Relaxed structures: I-4 ZnIn2Se4(100) on Pnma CaZrO3(010)

1 cell of ZnIn2Se4(100) on 2 of CaZrO3(010), with [010] along [001]; the film is strained by −0.1% and −2.3% in the plane and +1.7% along its normal. The learned potential PET-MAD placed the film on the substrate, for up to three pairs of terminations. DFT then relaxed up to 6 Å on each side of the interface, with the rest of the substrate held and the rest of the film rigid, and the same atoms of each slab alone.

The interface (20 Ca, 16 In, 60 O, 32 Se, 8 Zn and 20 Zr atoms), relaxed in r2SCAN+rVV10:
156
Lattice="5.572 0 0 0 11.5311 0 0 0 57.6" pbc="T T F"
O 3.847 1.101 6.642
O 4.512 3.982 6.64
O 3.847 6.866 6.642
O 4.512 9.748 6.64
Zr 5.446 0.007 7.065
Zr 2.91 2.891 7.065
Zr 5.446 5.772 7.065
Zr 2.91 8.656 7.065
O 1.19 1.575 7.421
O 1.596 4.459 7.42
O 1.19 7.341 7.421
O 1.596 10.224 7.42
Ca 2.647 0.253 8.86
Ca 0.138 3.136 8.861
Ca 2.647 6.018 8.86
Ca 0.138 8.901 8.861
O 3.409 2.646 8.977
O 4.949 5.529 8.977
O 3.409 8.411 8.977
O 4.949 11.294 8.977
O 1.104 1.714 10.5
O 1.682 4.597 10.5
O 1.104 7.48 10.5
O 1.682 10.362 10.5
Zr 2.782 2.864 10.984
Zr 0.004 5.747 10.985
Zr 2.782 8.63 10.984
Zr 0.004 11.513 10.985
O 3.882 1.151 11.429
O 4.475 4.034 11.429
O 3.882 6.916 11.429
O 4.475 9.799 11.429
O 0.597 0.239 12.974
Ca 5.497 2.581 12.974
O 2.189 3.122 12.974
Ca 2.861 5.464 12.974
O 0.597 6.004 12.974
Ca 5.497 8.346 12.974
O 2.189 8.887 12.974
Ca 2.861 11.229 12.974
O 3.882 1.151 14.519
O 4.475 4.034 14.519
O 3.882 6.916 14.519
O 4.475 9.799 14.519
Zr 0 0 14.974
Zr 2.786 2.883 14.974
Zr 0 5.766 14.974
Zr 2.786 8.648 14.974
O 1.096 1.732 15.428
O 1.69 4.615 15.428
O 1.096 7.497 15.428
O 1.69 10.38 15.428
Ca 2.711 0.302 16.973
O 3.383 2.644 16.973
Ca 0.075 3.185 16.973
O 4.975 5.527 16.973
Ca 2.711 6.067 16.973
O 3.383 8.409 16.973
Ca 0.075 8.95 16.973
O 4.975 11.292 16.973
O 1.096 1.732 18.519
O 1.69 4.615 18.519
O 1.096 7.497 18.519
O 1.69 10.38 18.519
Zr 0 0 18.973
Zr 2.786 2.883 18.973
Zr 0 5.766 18.973
Zr 2.786 8.648 18.973
O 3.882 1.151 19.427
O 4.475 4.034 19.427
O 3.882 6.916 19.427
O 4.475 9.799 19.427
Ca 2.85 11.23 20.949
O 0.6 0.234 20.961
Ca 5.508 2.575 20.953
O 2.183 3.128 20.954
Ca 2.849 5.461 20.958
O 0.598 6.024 20.964
Ca 5.511 8.355 20.95
O 2.198 8.889 20.979
O 3.832 1.089 22.548
O 4.53 3.965 22.563
O 3.831 6.844 22.573
O 4.532 9.73 22.566
Zr 0.005 0.017 23
Zr 2.768 2.891 22.986
Zr 0.025 5.789 22.994
Zr 2.786 8.671 23.013
O 1.045 1.769 23.399
O 1.743 4.655 23.381
O 1.071 7.524 23.466
O 1.726 10.402 23.459
Ca 5.428 3.209 24.741
Ca 2.904 6.087 24.731
Ca 2.887 0.374 24.817
Ca 5.514 9.056 24.817
O 3.306 2.611 24.926
O 5.038 5.426 24.923
O 3.373 8.337 24.945
O 5.001 11.283 24.923
Se 4.548 7.225 27.174
Se 1.571 10.442 27.247
In 3.223 8.979 28.481
Zn 0.711 11.387 29.196
In 0.084 6.452 29.294
Se 1.914 1.716 30.157
Se 4.406 4.417 30.296
Se 4.693 10.123 30.417
Se 1.961 7.605 30.52
In 3.223 0.172 31.826
In 0.435 3.07 31.83
Zn 3.202 5.959 31.828
Se 4.707 7.466 33.087
Se 1.601 10.214 33.209
Se 2.031 4.45 33.34
Se 4.52 1.701 33.463
Zn 0.429 0.206 34.726
In 0.428 5.94 34.727
In 3.216 8.839 34.724
Se 1.911 1.7 35.985
Se 4.395 4.449 36.11
Se 4.817 10.216 36.241
Se 1.734 7.466 36.363
In 3.213 0.174 37.627
In 0.43 3.073 37.625
Zn 3.215 5.971 37.627
Se 4.697 7.466 38.886
Se 1.609 10.214 39.011
Se 2.031 4.45 39.141
Se 4.52 1.701 39.264
Zn 0.429 0.206 40.528
In 0.428 5.94 40.528
In 3.216 8.839 40.526
Se 1.911 1.7 41.786
Se 4.395 4.449 41.912
Se 4.817 10.216 42.042
Se 1.734 7.466 42.165
In 3.213 0.174 43.429
In 0.43 3.073 43.426
Zn 3.215 5.971 43.428
Se 4.697 7.466 44.687
Se 1.609 10.214 44.813
Se 2.031 4.45 44.943
Se 4.52 1.701 45.066
Zn 0.446 0.191 46.323
In 0.41 5.936 46.331
In 3.206 8.832 46.321
Se 1.74 1.818 47.613
Se 4.48 4.361 47.713
Se 4.816 10.192 47.865
Se 1.73 7.481 47.978
In 3.568 0.658 48.9
Zn 2.875 5.59 48.979
In 0.443 3.212 49.573
Se 4.681 1.496 50.948
Se 1.935 4.721 50.9

The strained slab of I-4 ZnIn2Se4(100) alone (16 In, 32 Se and 8 Zn atoms), relaxed in r2SCAN+rVV10:
56
Lattice="5.572 0 0 0 11.5311 0 0 0 38.4" pbc="T T F"
Se 4.536 7.252 7.326
Se 1.712 10.499 7.371
In 3.201 8.974 8.672
Zn 0.76 11.322 9.309
In 0.085 6.434 9.378
Se 1.909 1.701 10.293
Se 4.41 4.425 10.407
Se 4.722 10.097 10.571
Se 1.918 7.585 10.658
In 3.234 0.164 11.943
Zn 3.201 5.951 11.95
In 0.441 3.062 11.951
Se 4.704 7.46 13.209
Se 1.609 10.211 13.335
Se 2.033 4.447 13.462
Se 4.522 1.698 13.585
Zn 0.43 0.203 14.849
In 0.429 5.937 14.849
In 3.218 8.835 14.847
Se 1.913 1.697 16.108
Se 4.397 4.445 16.233
Se 4.819 10.213 16.363
Se 1.736 7.463 16.486
In 3.215 0.171 17.75
In 0.432 3.07 17.747
Zn 3.216 5.968 17.749
Se 4.699 7.462 19.008
Se 1.611 10.211 19.134
Se 2.033 4.447 19.264
Se 4.522 1.698 19.387
In 3.218 8.835 20.648
Zn 0.43 0.203 20.65
In 0.429 5.937 20.651
Se 1.913 1.697 21.909
Se 4.397 4.445 22.034
Se 4.819 10.213 22.165
Se 1.736 7.463 22.287
In 0.432 3.07 23.549
In 3.215 0.171 23.551
Zn 3.216 5.968 23.551
Se 4.699 7.462 24.81
Se 1.611 10.211 24.935
Se 2.033 4.447 25.065
Se 4.522 1.698 25.188
Zn 0.448 0.187 26.445
In 3.207 8.829 26.444
In 0.412 5.933 26.453
Se 1.742 1.815 27.735
Se 4.482 4.358 27.835
Se 4.818 10.189 27.987
Se 1.732 7.478 28.1
In 3.57 0.655 29.022
Zn 2.877 5.587 29.102
In 0.445 3.209 29.695
Se 1.937 4.718 31.022
Se 4.683 1.493 31.071

The interface (20 Ca, 16 In, 60 O, 32 Se, 8 Zn and 20 Zr atoms), relaxed in r2SCAN+rVV10:
156
Lattice="5.572 0 0 0 11.5311 0 0 0 57.6" pbc="T T F"
O 3.321 2.58 6.693
O 5.037 5.459 6.693
O 3.321 8.345 6.693
O 5.037 11.225 6.693
Ca 2.929 0.346 6.872
Ca 5.432 3.229 6.873
Ca 2.929 6.112 6.872
Ca 5.432 8.995 6.873
O 1.045 1.763 8.213
O 1.741 4.645 8.21
O 1.045 7.529 8.213
O 1.741 10.41 8.21
Zr 0.021 0.01 8.628
Zr 2.767 2.892 8.628
Zr 0.021 5.776 8.628
Zr 2.767 8.657 8.628
O 4.538 3.946 9.049
O 4.538 9.712 9.049
O 3.823 1.065 9.052
O 3.823 6.83 9.052
O 0.596 0.247 10.671
Ca 5.514 2.579 10.676
O 2.19 3.131 10.67
Ca 2.843 5.461 10.677
O 0.596 6.013 10.671
Ca 5.514 8.345 10.676
O 2.19 8.896 10.67
Ca 2.843 11.227 10.677
O 3.882 1.151 12.201
O 4.475 4.034 12.201
O 3.882 6.916 12.201
O 4.475 9.799 12.201
Zr 0 0 12.655
Zr 2.786 2.883 12.655
Zr 0 5.766 12.655
Zr 2.786 8.648 12.655
O 1.096 1.732 13.109
O 1.69 4.615 13.109
O 1.096 7.497 13.109
O 1.69 10.38 13.109
Ca 2.711 0.302 14.654
O 3.383 2.644 14.654
Ca 0.075 3.185 14.654
O 4.975 5.527 14.654
Ca 2.711 6.067 14.654
O 3.383 8.409 14.654
Ca 0.075 8.95 14.654
O 4.975 11.292 14.654
O 1.096 1.732 16.2
O 1.69 4.615 16.2
O 1.096 7.497 16.2
O 1.69 10.38 16.2
Zr 0 0 16.654
Zr 2.786 2.883 16.654
Zr 0 5.766 16.654
Zr 2.786 8.648 16.654
O 3.882 1.151 17.108
O 4.475 4.034 17.108
O 3.882 6.916 17.108
O 4.475 9.799 17.108
O 0.597 0.239 18.654
Ca 5.497 2.581 18.654
O 2.189 3.122 18.654
Ca 2.861 5.464 18.654
O 0.597 6.004 18.654
Ca 5.497 8.346 18.654
O 2.189 8.887 18.654
Ca 2.861 11.229 18.654
O 3.897 1.173 20.146
O 4.449 4.052 20.193
O 3.91 6.941 20.166
O 4.436 9.833 20.158
Zr 2.772 2.862 20.635
Zr 0.012 5.756 20.642
Zr 2.785 8.625 20.64
Zr 5.556 11.522 20.628
O 1.089 1.713 21.117
O 1.682 4.594 21.149
O 1.105 7.497 21.082
O 1.643 10.353 21.127
O 3.379 2.566 22.635
O 4.997 5.617 22.645
Ca 2.598 0.222 22.726
O 3.406 8.459 22.664
Ca 0.142 8.897 22.721
O 4.907 11.304 22.66
Ca 0.114 3.167 22.766
Ca 2.686 6.005 22.802
O 1.21 7.346 24.093
O 1.193 1.559 24.185
O 1.559 10.223 24.207
O 1.607 4.469 24.275
Zr 2.882 2.839 24.542
Zr 5.424 0.001 24.562
Zr 5.502 5.825 24.58
Zr 2.889 8.675 24.6
O 4.513 3.984 24.706
O 3.85 6.874 25
O 3.895 1.152 25.128
O 4.473 9.776 25.075
Se 4.213 4.584 27.223
Se 1.237 7.807 27.178
In 2.87 6.375 28.47
Zn 0.376 8.785 29.116
In 5.238 3.901 29.395
Se 1.539 10.651 30.13
Se 4.017 1.812 30.286
Se 4.343 7.552 30.375
Se 1.595 5.029 30.537
In 0.05 0.456 31.808
Zn 2.811 3.349 31.818
In 2.846 9.099 31.792
Se 4.323 4.861 33.073
Se 1.224 7.614 33.189
Se 1.645 1.842 33.322
Se 4.134 10.624 33.445
In 0.041 3.332 34.709
In 2.829 6.231 34.706
Zn 0.042 9.129 34.709
Se 1.524 10.623 35.967
Se 4.009 1.841 36.093
Se 4.431 7.608 36.223
Se 1.348 4.858 36.346
In 0.043 0.465 37.607
Zn 2.828 3.363 37.609
In 2.827 9.097 37.61
Se 4.31 4.858 38.868
Se 1.223 7.606 38.993
Se 1.645 1.842 39.124
Se 4.134 10.624 39.246
In 0.041 3.332 40.51
In 2.829 6.231 40.508
Zn 0.042 9.129 40.51
Se 1.524 10.623 41.769
Se 4.009 1.841 41.894
Se 4.431 7.608 42.025
Se 1.348 4.858 42.147
In 0.043 0.465 43.409
Zn 2.828 3.363 43.411
In 2.827 9.097 43.411
Se 4.31 4.858 44.67
Se 1.223 7.606 44.795
Se 1.645 1.842 44.925
Se 4.134 10.624 45.048
In 0.023 3.328 46.313
In 2.819 6.224 46.304
Zn 0.059 9.114 46.305
Se 1.353 10.741 47.595
Se 4.094 1.753 47.695
Se 4.429 7.584 47.847
Se 1.343 4.873 47.96
In 3.181 9.581 48.882
Zn 2.489 2.982 48.961
In 0.056 0.604 49.555
Se 1.549 2.113 50.882
Se 4.294 10.419 50.931
